Relaxed structures from a DFT study of an adlayer of CH3O on Mo(111)

They can include metastable forms and reference structures, such as a clean host or a free molecule. Learned potentials proposed many of the starting structures, and made any amorphous part.

A slab (C14H42Mo84O14), relaxed in rev-vdW-DF2 with the first 42 atoms held:
154
Lattice="11.7814 0 0 -5.8907 10.203 0 0 0 27.5" pbc="T T F"
Mo 9.257 0.486 6
Mo 1.683 1.943 6
Mo 5.891 3.401 6
Mo -1.683 4.859 6
Mo 2.525 6.316 6
Mo 6.732 7.774 6
Mo -0.841 9.231 6
Mo 6.732 0.972 6.909
Mo -0.841 2.429 6.909
Mo 3.366 3.887 6.909
Mo 7.574 5.344 6.909
Mo 0 6.802 6.909
Mo 4.208 8.26 6.909
Mo -3.366 9.717 6.909
Mo 0 0 7.818
Mo 4.208 1.458 7.818
Mo 8.415 2.915 7.818
Mo 0.842 4.373 7.818
Mo 5.049 5.83 7.818
Mo -2.525 7.288 7.818
Mo 1.683 8.745 7.818
Mo 9.257 0.486 8.727
Mo 1.683 1.943 8.727
Mo 5.891 3.401 8.727
Mo -1.683 4.859 8.727
Mo 2.525 6.316 8.727
Mo 6.732 7.774 8.727
Mo -0.841 9.231 8.727
Mo 6.732 0.972 9.636
Mo -0.841 2.429 9.636
Mo 3.366 3.887 9.636
Mo 7.574 5.344 9.636
Mo 0 6.802 9.636
Mo 4.208 8.26 9.636
Mo -3.366 9.717 9.636
Mo 0 0 10.545
Mo 4.208 1.458 10.545
Mo 8.415 2.915 10.545
Mo 0.842 4.373 10.545
Mo 5.049 5.83 10.545
Mo -2.525 7.288 10.545
Mo 1.683 8.745 10.545
Mo 9.237 0.477 11.46
Mo 1.7 1.95 11.451
Mo 5.88 3.408 11.482
Mo -1.693 4.857 11.457
Mo 2.535 6.321 11.482
Mo 6.729 7.766 11.452
Mo -0.839 9.232 11.459
Mo -0.847 2.414 12.298
Mo -3.357 9.698 12.34
Mo 6.712 0.964 12.388
Mo 3.372 3.914 12.396
Mo 7.545 5.351 12.379
Mo 0.03 6.814 12.356
Mo 4.197 8.24 12.368
Mo 4.227 1.456 13.292
Mo 8.372 2.898 13.293
Mo 0.862 4.397 13.282
Mo 5.047 5.849 13.347
Mo -2.514 7.265 13.271
Mo 1.642 8.745 13.318
Mo 5.885 10.188 13.254
Mo 9.186 0.437 14.13
Mo 1.66 1.965 14.082
Mo -1.663 4.884 14.085
Mo 6.757 7.759 14.173
Mo -0.829 9.188 14.189
Mo 5.855 3.36 14.273
Mo 2.487 6.3 14.308
Mo -0.814 2.425 14.943
Mo -3.369 9.66 15.028
Mo 7.638 5.33 15.138
Mo -0.023 6.793 15.136
Mo 4.132 8.346 15.056
Mo 3.237 3.855 15.184
Mo 6.691 0.891 15.366
Mo 0.023 0.004 15.733
Mo 4.051 1.415 15.755
Mo 8.558 2.836 15.769
Mo 0.723 4.303 15.949
Mo -2.549 7.337 15.941
Mo 1.684 8.707 16.005
O 5.922 4.48 16.225
O 3.655 5.73 16.273
Mo 5.653 6.564 16.338
O 1.78 0.214 16.928
O -1.463 2.637 16.946
O 8.436 4.5 16.924
O -0.102 5.903 17.039
O 5.155 8.552 16.99
O 5.411 0.738 17.115
O 7.865 1.434 17.115
O 3.487 2.872 17.06
H 10.127 0.616 17.197
H 5.848 2.792 17.407
C 5.92 3.868 17.536
C 3.09 5.841 17.585
H -0.035 1.388 17.686
C 10.644 1.484 17.663
H 2.35 5.047 17.738
H 2.624 6.823 17.671
O 0.953 3.495 17.762
H -1.072 9.076 17.76
O -2.546 7.49 17.856
O 1.822 8.675 17.956
H 6.815 4.133 18.088
H 5.053 4.238 18.078
H -1.837 5.239 18.068
C 8.987 4.746 18.191
H -4.5 8.809 18.18
C -4.169 9.853 18.227
C -0.754 10.046 18.165
H 3.881 5.725 18.339
O 6.272 6.494 18.25
C 4.672 8.688 18.337
C 0.084 6.367 18.362
H -0.153 7.429 18.402
H 3.937 9.491 18.369
C 7.702 1.531 18.513
C 3.382 2.683 18.456
H 10.309 1.531 18.716
H 2.605 1.946 18.685
H 9.152 3.799 18.723
H 1.107 6.203 18.698
H 4.202 7.763 18.663
H -3.189 9.892 18.704
H 4.337 0.264 18.792
H 6.663 1.739 18.809
H 4.349 2.326 18.85
H 8.297 5.372 18.764
H 0.125 9.924 18.799
H 1.025 0.24 18.852
H 8.326 2.34 18.915
H 8.017 0.595 18.984
H 3.135 3.62 18.973
H 5.509 8.908 19.008
C 0.538 3.491 19.087
H -0.566 5.829 19.062
H -0.545 3.681 19.195
C -2.595 7.585 19.248
C 1.91 8.454 19.336
H 0.742 2.505 19.555
C 6.022 6.216 19.586
H 2.345 7.466 19.576
H -3.619 7.782 19.599
H -1.939 8.394 19.618
H 1.076 4.242 19.704
H -2.259 6.652 19.728
H 4.994 5.832 19.774
H 0.916 8.494 19.817
H 2.546 9.208 19.833
H 6.712 5.44 19.981
H 6.141 7.115 20.227

A slab (C16H48Mo84O16), relaxed in rev-vdW-DF2 with the first 42 atoms held:
164
Lattice="11.7814 0 0 -5.8907 10.203 0 0 0 27.5" pbc="T T F"
Mo 9.257 0.486 6
Mo 1.683 1.943 6
Mo 5.891 3.401 6
Mo -1.683 4.859 6
Mo 2.525 6.316 6
Mo 6.732 7.774 6
Mo -0.841 9.231 6
Mo 6.732 0.972 6.909
Mo -0.841 2.429 6.909
Mo 3.366 3.887 6.909
Mo 7.574 5.344 6.909
Mo 0 6.802 6.909
Mo 4.208 8.26 6.909
Mo -3.366 9.717 6.909
Mo 0 0 7.818
Mo 4.208 1.458 7.818
Mo 8.415 2.915 7.818
Mo 0.842 4.373 7.818
Mo 5.049 5.83 7.818
Mo -2.525 7.288 7.818
Mo 1.683 8.745 7.818
Mo 9.257 0.486 8.727
Mo 1.683 1.943 8.727
Mo 5.891 3.401 8.727
Mo -1.683 4.859 8.727
Mo 2.525 6.316 8.727
Mo 6.732 7.774 8.727
Mo -0.841 9.231 8.727
Mo 6.732 0.972 9.636
Mo -0.841 2.429 9.636
Mo 3.366 3.887 9.636
Mo 7.574 5.344 9.636
Mo 0 6.802 9.636
Mo 4.208 8.26 9.636
Mo -3.366 9.717 9.636
Mo 0 0 10.545
Mo 4.208 1.458 10.545
Mo 8.415 2.915 10.545
Mo 0.842 4.373 10.545
Mo 5.049 5.83 10.545
Mo -2.525 7.288 10.545
Mo 1.683 8.745 10.545
Mo 1.669 1.947 11.444
Mo 5.897 3.399 11.441
Mo -0.839 9.219 11.443
Mo 9.263 0.474 11.48
Mo -1.68 4.879 11.467
Mo 2.527 6.333 11.471
Mo 6.734 7.766 11.491
Mo 6.766 0.964 12.312
Mo -0.862 2.433 12.35
Mo 3.355 3.912 12.342
Mo -3.398 9.692 12.327
Mo 7.59 5.368 12.382
Mo 0.021 6.792 12.398
Mo 4.212 8.238 12.426
Mo 4.195 1.45 13.231
Mo 8.424 2.923 13.275
Mo 0.825 4.4 13.309
Mo 5.061 5.783 13.296
Mo 1.677 8.766 13.331
Mo 5.863 10.198 13.322
Mo -2.496 7.288 13.353
Mo 1.652 1.98 14.087
Mo 5.9 3.401 14.087
Mo -0.82 9.198 14.067
Mo -1.636 4.857 14.246
Mo 9.27 0.484 14.305
Mo 2.585 6.254 14.251
Mo 6.704 7.726 14.32
Mo 6.698 1.064 14.985
Mo -0.901 2.432 15.028
Mo 4.199 8.155 14.982
Mo -3.407 9.774 14.971
Mo 3.366 3.79 15.096
Mo 7.581 5.352 15.095
Mo 0.124 6.898 15.158
Mo 4.202 1.302 15.709
Mo 8.258 2.854 15.936
Mo 0.857 4.199 15.918
Mo 5.143 5.451 15.939
Mo 0.387 0.441 16.14
O -2.385 5.579 16.147
Mo -2.343 7.661 16.123
O 2.001 7.258 16.168
O 5.847 8.566 16.248
O 3.173 9.56 16.263
Mo 1.072 9.113 16.363
O 5.854 0.731 16.919
O 0.128 2.437 16.923
O 6.944 4.389 16.93
O -2.414 9.691 16.854
O 3.719 2.856 16.992
O -0.454 7.773 17.141
H -1.898 3.902 17.212
C -1.82 4.984 17.311
H 6.222 6.875 17.345
H 3.699 7.301 17.309
H -0.765 5.266 17.35
C 2.676 6.916 17.385
H 10.593 0.084 17.466
H 2.702 5.841 17.483
C 6.127 7.948 17.506
C 3.675 9.931 17.55
H 8.961 0.539 17.933
O 8.636 2.41 17.868
H 5.947 2.526 17.921
O 1.101 4.745 17.86
O 4.729 5.387 17.909
H -4.696 8.303 17.861
O 0.839 0.216 18.071
C 6.038 1.461 18.146
O -3.021 7.273 18.055
H -2.339 5.336 18.194
H 2.184 7.406 18.221
H 5.324 8.16 18.218
H 3.667 9.07 18.221
C -0.297 2.487 18.293
C 3.276 3.015 18.318
C 7.117 4.706 18.316
C -2.45 9.934 18.261
H 3.207 0.779 18.438
O 1.357 9.319 18.385
H 7.006 1.211 18.545
H 10.756 1.707 18.471
H 2.33 2.475 18.469
H -0.74 3.453 18.512
H 3.128 4.07 18.51
H 7.005 5.772 18.482
C -0.336 7.386 18.526
H 8.101 4.411 18.645
H -1.003 6.561 18.733
H 0.677 7.075 18.732
H -3.199 9.328 18.748
H -1.459 9.691 18.656
H 5.274 1.152 18.864
H 0.568 2.348 18.939
H 6.371 4.16 18.906
H 4.031 2.641 19.029
C 1.087 4.837 19.248
C 4.604 5.834 19.218
H -0.594 8.227 19.172
C 8.711 2.436 19.26
H 3.755 6.529 19.371
C -3.125 7.171 19.431
C -5.318 10.195 19.416
H 9.36 3.254 19.633
H 0.069 5.02 19.646
H 1.728 5.666 19.609
H 5.509 6.368 19.575
H 11.295 0.189 19.683
H 9.133 1.492 19.664
H 7.725 2.572 19.74
H 1.457 3.923 19.748
H -5.107 9.152 19.72
C 1.668 9.233 19.723
H -2.784 6.182 19.819
H -4.178 7.279 19.774
H 4.447 4.985 19.913
H 2.711 9.561 19.939
H -2.537 7.931 19.987
H 1.196 0.647 20.061
H 1.58 8.202 20.139
H 1.002 9.876 20.339

A slab (C16H48Mo84O16), relaxed in rev-vdW-DF2 with the first 42 atoms held:
164
Lattice="11.7814 0 0 -5.8907 10.203 0 0 0 27.5" pbc="T T F"
Mo 9.257 0.486 6
Mo 1.683 1.943 6
Mo 5.891 3.401 6
Mo -1.683 4.859 6
Mo 2.525 6.316 6
Mo 6.732 7.774 6
Mo -0.841 9.231 6
Mo 6.732 0.972 6.909
Mo -0.841 2.429 6.909
Mo 3.366 3.887 6.909
Mo 7.574 5.344 6.909
Mo 0 6.802 6.909
Mo 4.208 8.26 6.909
Mo -3.366 9.717 6.909
Mo 0 0 7.818
Mo 4.208 1.458 7.818
Mo 8.415 2.915 7.818
Mo 0.842 4.373 7.818
Mo 5.049 5.83 7.818
Mo -2.525 7.288 7.818
Mo 1.683 8.745 7.818
Mo 9.257 0.486 8.727
Mo 1.683 1.943 8.727
Mo 5.891 3.401 8.727
Mo -1.683 4.859 8.727
Mo 2.525 6.316 8.727
Mo 6.732 7.774 8.727
Mo -0.841 9.231 8.727
Mo 6.732 0.972 9.636
Mo -0.841 2.429 9.636
Mo 3.366 3.887 9.636
Mo 7.574 5.344 9.636
Mo 0 6.802 9.636
Mo 4.208 8.26 9.636
Mo -3.366 9.717 9.636
Mo 0 0 10.545
Mo 4.208 1.458 10.545
Mo 8.415 2.915 10.545
Mo 0.842 4.373 10.545
Mo 5.049 5.83 10.545
Mo -2.525 7.288 10.545
Mo 1.683 8.745 10.545
Mo 1.67 1.946 11.447
Mo 5.897 3.399 11.442
Mo -0.841 9.22 11.443
Mo 9.262 0.475 11.477
Mo -1.679 4.88 11.467
Mo 2.526 6.332 11.47
Mo 6.735 7.766 11.492
Mo 6.763 0.964 12.311
Mo -0.859 2.436 12.35
Mo 3.355 3.91 12.343
Mo -3.399 9.693 12.33
Mo 7.591 5.368 12.382
Mo 0.021 6.792 12.399
Mo 4.212 8.237 12.424
Mo 4.192 1.448 13.234
Mo 8.425 2.924 13.273
Mo 0.828 4.4 13.31
Mo 5.062 5.783 13.296
Mo 1.673 8.766 13.328
Mo 5.861 10.199 13.323
Mo -2.497 7.289 13.356
Mo 1.652 1.977 14.096
Mo 5.902 3.401 14.087
Mo -0.826 9.198 14.068
Mo -1.634 4.86 14.248
Mo 2.588 6.251 14.246
Mo 9.269 0.491 14.284
Mo 6.701 7.728 14.316
Mo 6.696 1.064 14.983
Mo -0.891 2.439 15.03
Mo 4.189 8.155 14.976
Mo -3.417 9.777 14.983
Mo 3.372 3.789 15.097
Mo 7.583 5.351 15.096
Mo 0.132 6.897 15.157
Mo 4.205 1.298 15.714
Mo 8.26 2.853 15.931
Mo 0.866 4.205 15.92
Mo 5.146 5.457 15.94
Mo -2.341 7.663 16.127
Mo 0.361 0.43 16.155
O -2.38 5.578 16.152
O 2.023 7.267 16.163
O 3.158 9.583 16.227
O 5.83 8.556 16.257
Mo 1.069 9.106 16.359
O 5.859 0.718 16.923
O 0.142 2.446 16.939
O 6.952 4.381 16.934
O -2.424 9.698 16.865
O 3.747 2.864 16.992
O -0.451 7.774 17.142
H -1.892 3.9 17.219
H 10.332 0.611 17.251
C -1.816 4.983 17.317
H 6.374 6.86 17.274
H 3.695 7.371 17.341
H -0.762 5.268 17.359
C 2.692 6.932 17.386
H 2.763 5.859 17.462
C 6.17 7.91 17.483
C 3.703 10.039 17.466
O 8.639 2.389 17.845
H 5.964 2.507 17.936
O 1.125 4.774 17.854
O 4.754 5.413 17.914
H -4.695 8.342 17.859
H 8.808 0.316 18.028
H 4.123 9.207 18.035
O 0.75 0.195 18.091
O -3.009 7.272 18.057
C 6.031 1.439 18.157
H -2.338 5.333 18.201
H 2.165 7.378 18.223
H 5.357 8.008 18.21
C -0.26 2.521 18.315
C 3.297 3.033 18.314
C 7.124 4.687 18.322
C -2.505 9.943 18.27
H 3.154 0.79 18.438
O 1.37 9.305 18.396
H -0.995 1.757 18.527
H 2.346 2.502 18.462
H -0.685 3.496 18.529
H 3.156 4.09 18.497
H 7.023 5.753 18.496
C -0.338 7.396 18.529
H 6.983 1.169 18.58
H 8.105 4.379 18.653
H -1.016 6.583 18.744
H 0.67 7.071 18.734
H -3.276 9.345 18.735
H -1.53 9.692 18.702
H 5.246 1.14 18.856
H 6.371 4.148 18.908
H 0.613 2.369 18.95
H 4.044 2.656 19.032
C 8.715 2.391 19.236
C 1.124 4.867 19.242
C 4.619 5.848 19.225
H -0.577 8.25 19.167
H 3.81 6.591 19.367
C -3.127 7.187 19.432
C -5.412 10.175 19.434
H 9.117 1.432 19.625
H 9.379 3.19 19.621
H 1.772 5.693 19.596
H 5.545 6.321 19.613
H 11.214 0.22 19.709
H 7.732 2.541 19.72
H 1.495 3.952 19.74
H 0.111 5.054 19.65
H -5.251 9.12 19.728
C 1.791 9.148 19.7
H -2.805 6.196 19.831
H -4.182 7.313 19.764
H 2.89 9.29 19.822
H 4.396 5.001 19.904
H -2.534 7.944 19.986
H 1.137 0.59 20.081
H 1.563 8.145 20.128
H 1.298 9.888 20.369

A slab (C16H48Mo84O16), relaxed in rev-vdW-DF2 with the first 42 atoms held:
164
Lattice="11.7814 0 0 -5.8907 10.203 0 0 0 27.5" pbc="T T F"
Mo 9.257 0.486 6
Mo 1.683 1.943 6
Mo 5.891 3.401 6
Mo -1.683 4.859 6
Mo 2.525 6.316 6
Mo 6.732 7.774 6
Mo -0.841 9.231 6
Mo 6.732 0.972 6.909
Mo -0.841 2.429 6.909
Mo 3.366 3.887 6.909
Mo 7.574 5.344 6.909
Mo 0 6.802 6.909
Mo 4.208 8.26 6.909
Mo -3.366 9.717 6.909
Mo 0 0 7.818
Mo 4.208 1.458 7.818
Mo 8.415 2.915 7.818
Mo 0.842 4.373 7.818
Mo 5.049 5.83 7.818
Mo -2.525 7.288 7.818
Mo 1.683 8.745 7.818
Mo 9.257 0.486 8.727
Mo 1.683 1.943 8.727
Mo 5.891 3.401 8.727
Mo -1.683 4.859 8.727
Mo 2.525 6.316 8.727
Mo 6.732 7.774 8.727
Mo -0.841 9.231 8.727
Mo 6.732 0.972 9.636
Mo -0.841 2.429 9.636
Mo 3.366 3.887 9.636
Mo 7.574 5.344 9.636
Mo 0 6.802 9.636
Mo 4.208 8.26 9.636
Mo -3.366 9.717 9.636
Mo 0 0 10.545
Mo 4.208 1.458 10.545
Mo 8.415 2.915 10.545
Mo 0.842 4.373 10.545
Mo 5.049 5.83 10.545
Mo -2.525 7.288 10.545
Mo 1.683 8.745 10.545
Mo 1.669 1.947 11.444
Mo 5.897 3.399 11.441
Mo -0.839 9.219 11.443
Mo 9.263 0.474 11.48
Mo -1.68 4.879 11.467
Mo 2.526 6.333 11.471
Mo 6.734 7.766 11.491
Mo 6.766 0.964 12.313
Mo -0.862 2.433 12.35
Mo 3.354 3.912 12.342
Mo -3.398 9.692 12.327
Mo 7.591 5.368 12.381
Mo 0.021 6.792 12.398
Mo 4.212 8.238 12.426
Mo 4.195 1.45 13.231
Mo 8.423 2.923 13.274
Mo 0.825 4.401 13.309
Mo 5.061 5.783 13.294
Mo 1.676 8.765 13.332
Mo 5.862 10.198 13.322
Mo -2.495 7.288 13.353
Mo 1.651 1.98 14.086
Mo 5.9 3.402 14.087
Mo -0.82 9.199 14.068
Mo -1.637 4.857 14.246
Mo 9.269 0.484 14.304
Mo 2.585 6.253 14.252
Mo 6.704 7.724 14.319
Mo 6.698 1.065 14.987
Mo -0.902 2.432 15.028
Mo 4.199 8.153 14.981
Mo -3.408 9.775 14.971
Mo 3.365 3.79 15.098
Mo 7.581 5.35 15.093
Mo 0.123 6.899 15.158
Mo 4.2 1.301 15.71
Mo 8.257 2.854 15.938
Mo 0.856 4.198 15.917
Mo 5.141 5.454 15.937
Mo 0.386 0.439 16.138
O -2.385 5.578 16.147
Mo -2.344 7.66 16.122
O 2.001 7.258 16.168
O 5.848 8.565 16.246
O 3.174 9.559 16.262
Mo 1.073 9.114 16.364
O 5.852 0.732 16.92
O 0.13 2.433 16.921
O 6.943 4.39 16.929
O -2.415 9.689 16.854
O 3.709 2.853 16.993
O -0.454 7.775 17.141
H -1.897 3.902 17.211
C -1.82 4.984 17.31
H -0.766 5.266 17.349
H 6.205 6.874 17.35
H 3.697 7.299 17.31
C 2.673 6.917 17.386
H 10.598 0.069 17.471
H 2.698 5.843 17.488
C 6.124 7.949 17.506
C 3.674 9.929 17.551
H 8.966 0.543 17.929
O 8.635 2.411 17.868
H 5.939 2.528 17.921
O 1.099 4.743 17.86
O 4.725 5.383 17.907
H -4.695 8.294 17.858
O 0.842 0.213 18.07
C 6.036 1.463 18.147
O -3.022 7.273 18.056
H -2.338 5.335 18.195
H 2.181 7.411 18.22
H 5.324 8.172 18.218
H 3.654 9.07 18.224
C -0.298 2.483 18.29
C 3.274 3.013 18.322
C 7.115 4.709 18.314
C -2.449 9.933 18.261
H 3.208 0.777 18.439
O 1.353 9.324 18.389
H 7.005 1.217 18.545
H 10.755 1.702 18.468
H 2.33 2.469 18.479
H -0.741 3.449 18.509
H 3.125 4.067 18.513
H 7.004 5.775 18.479
C -0.337 7.386 18.525
H 8.099 4.414 18.645
H -1.004 6.562 18.731
H 0.676 7.074 18.73
H -3.197 9.325 18.749
H -1.457 9.69 18.654
H 5.274 1.151 18.866
H 0.567 2.343 18.938
H 6.37 4.163 18.905
H 4.033 2.641 19.029
C 1.082 4.836 19.248
C 4.6 5.834 19.213
H -0.593 8.226 19.172
C 8.712 2.439 19.261
H 3.746 6.523 19.367
C -3.125 7.169 19.431
C -5.316 10.192 19.415
H 9.36 3.257 19.632
H 0.064 5.02 19.644
H 1.723 5.665 19.61
H 5.501 6.377 19.566
H 11.296 0.183 19.68
H 9.134 1.495 19.665
H 7.726 2.574 19.741
H 1.45 3.922 19.75
H -5.101 9.151 19.721
C 1.667 9.233 19.726
H -2.781 6.18 19.819
H -4.178 7.273 19.775
H 4.453 4.987 19.913
H 2.711 9.559 19.942
H -2.539 7.93 19.988
H 1.195 0.648 20.058
H 1.576 8.202 20.14
H 1.003 9.878 20.344

A slab (C16H48Mo84O16), relaxed in rev-vdW-DF2 with the first 42 atoms held:
164
Lattice="11.7814 0 0 -5.8907 10.203 0 0 0 27.5" pbc="T T F"
Mo 9.257 0.486 6
Mo 1.683 1.943 6
Mo 5.891 3.401 6
Mo -1.683 4.859 6
Mo 2.525 6.316 6
Mo 6.732 7.774 6
Mo -0.841 9.231 6
Mo 6.732 0.972 6.909
Mo -0.841 2.429 6.909
Mo 3.366 3.887 6.909
Mo 7.574 5.344 6.909
Mo 0 6.802 6.909
Mo 4.208 8.26 6.909
Mo -3.366 9.717 6.909
Mo 0 0 7.818
Mo 4.208 1.458 7.818
Mo 8.415 2.915 7.818
Mo 0.842 4.373 7.818
Mo 5.049 5.83 7.818
Mo -2.525 7.288 7.818
Mo 1.683 8.745 7.818
Mo 9.257 0.486 8.727
Mo 1.683 1.943 8.727
Mo 5.891 3.401 8.727
Mo -1.683 4.859 8.727
Mo 2.525 6.316 8.727
Mo 6.732 7.774 8.727
Mo -0.841 9.231 8.727
Mo 6.732 0.972 9.636
Mo -0.841 2.429 9.636
Mo 3.366 3.887 9.636
Mo 7.574 5.344 9.636
Mo 0 6.802 9.636
Mo 4.208 8.26 9.636
Mo -3.366 9.717 9.636
Mo 0 0 10.545
Mo 4.208 1.458 10.545
Mo 8.415 2.915 10.545
Mo 0.842 4.373 10.545
Mo 5.049 5.83 10.545
Mo -2.525 7.288 10.545
Mo 1.683 8.745 10.545
Mo 1.669 1.947 11.444
Mo 5.897 3.399 11.441
Mo -0.839 9.219 11.443
Mo 9.263 0.474 11.48
Mo -1.68 4.879 11.467
Mo 2.526 6.333 11.471
Mo 6.734 7.766 11.491
Mo 6.766 0.964 12.312
Mo -0.862 2.433 12.35
Mo 3.354 3.912 12.342
Mo -3.398 9.693 12.327
Mo 7.59 5.368 12.382
Mo 0.021 6.792 12.398
Mo 4.212 8.238 12.426
Mo 4.195 1.45 13.231
Mo 8.424 2.923 13.274
Mo 0.824 4.4 13.309
Mo 5.06 5.783 13.294
Mo 1.676 8.766 13.332
Mo 5.862 10.198 13.322
Mo -2.496 7.288 13.353
Mo 1.651 1.98 14.086
Mo 5.9 3.402 14.087
Mo -0.82 9.199 14.068
Mo -1.637 4.857 14.246
Mo 9.269 0.484 14.305
Mo 2.585 6.253 14.251
Mo 6.704 7.725 14.32
Mo 6.698 1.065 14.986
Mo -0.903 2.432 15.028
Mo 4.198 8.154 14.982
Mo -3.407 9.774 14.971
Mo 3.365 3.79 15.096
Mo 7.58 5.352 15.094
Mo 0.124 6.898 15.158
Mo 4.201 1.301 15.709
Mo 8.257 2.856 15.937
Mo 0.856 4.198 15.917
Mo 5.14 5.454 15.938
Mo 0.386 0.44 16.139
O -2.385 5.578 16.147
Mo -2.344 7.661 16.123
O 2.001 7.259 16.168
O 5.847 8.566 16.247
O 3.172 9.559 16.262
Mo 1.072 9.114 16.364
O 5.853 0.732 16.919
O 0.128 2.435 16.922
O 6.943 4.391 16.93
O -2.416 9.69 16.854
O 3.714 2.855 16.992
O -0.454 7.773 17.141
H -1.899 3.902 17.213
C -1.821 4.984 17.311
H 6.218 6.874 17.345
H 3.696 7.3 17.311
H -0.767 5.265 17.35
C 2.673 6.917 17.387
H 10.593 0.081 17.468
H 2.697 5.842 17.486
C 6.126 7.948 17.505
C 3.673 9.931 17.551
H 8.961 0.54 17.931
O 8.634 2.411 17.868
H 5.942 2.527 17.922
O 1.099 4.744 17.86
O 4.727 5.387 17.908
H -4.697 8.3 17.86
O 0.84 0.215 18.07
C 6.036 1.461 18.147
O -3.022 7.273 18.056
H -2.34 5.336 18.195
H 2.18 7.409 18.221
H 5.323 8.162 18.218
H 3.661 9.07 18.222
C -0.299 2.485 18.291
C 3.274 3.014 18.319
C 7.114 4.708 18.316
C -2.45 9.934 18.261
H 3.208 0.779 18.438
O 1.354 9.322 18.387
H 7.004 1.214 18.546
H 10.754 1.705 18.469
H 2.33 2.472 18.473
H -0.742 3.451 18.509
H 3.125 4.069 18.511
H 7.002 5.773 18.482
C -0.337 7.385 18.526
H 8.099 4.414 18.646
H -1.005 6.561 18.732
H 0.675 7.074 18.732
H -3.199 9.328 18.749
H -1.459 9.691 18.655
H 5.273 1.15 18.865
H 0.566 2.346 18.938
H 6.37 4.161 18.905
H 4.032 2.643 19.029
C 1.083 4.835 19.248
C 4.601 5.834 19.216
H -0.595 8.226 19.172
C 8.71 2.439 19.261
H 3.749 6.525 19.37
C -3.126 7.171 19.431
C -5.318 10.194 19.415
H 9.357 3.258 19.632
H 0.064 5.019 19.644
H 1.723 5.665 19.61
H 5.504 6.373 19.571
H 11.294 0.185 19.681
H 9.134 1.495 19.664
H 7.724 2.573 19.741
H 1.452 3.921 19.748
H -5.104 9.152 19.72
C 1.668 9.231 19.724
H -2.784 6.182 19.82
H -4.179 7.276 19.775
H 4.45 4.984 19.912
H 2.707 9.57 19.94
H -2.539 7.931 19.988
H 1.193 0.649 20.059
H 1.593 8.197 20.133
H 0.994 9.862 20.344
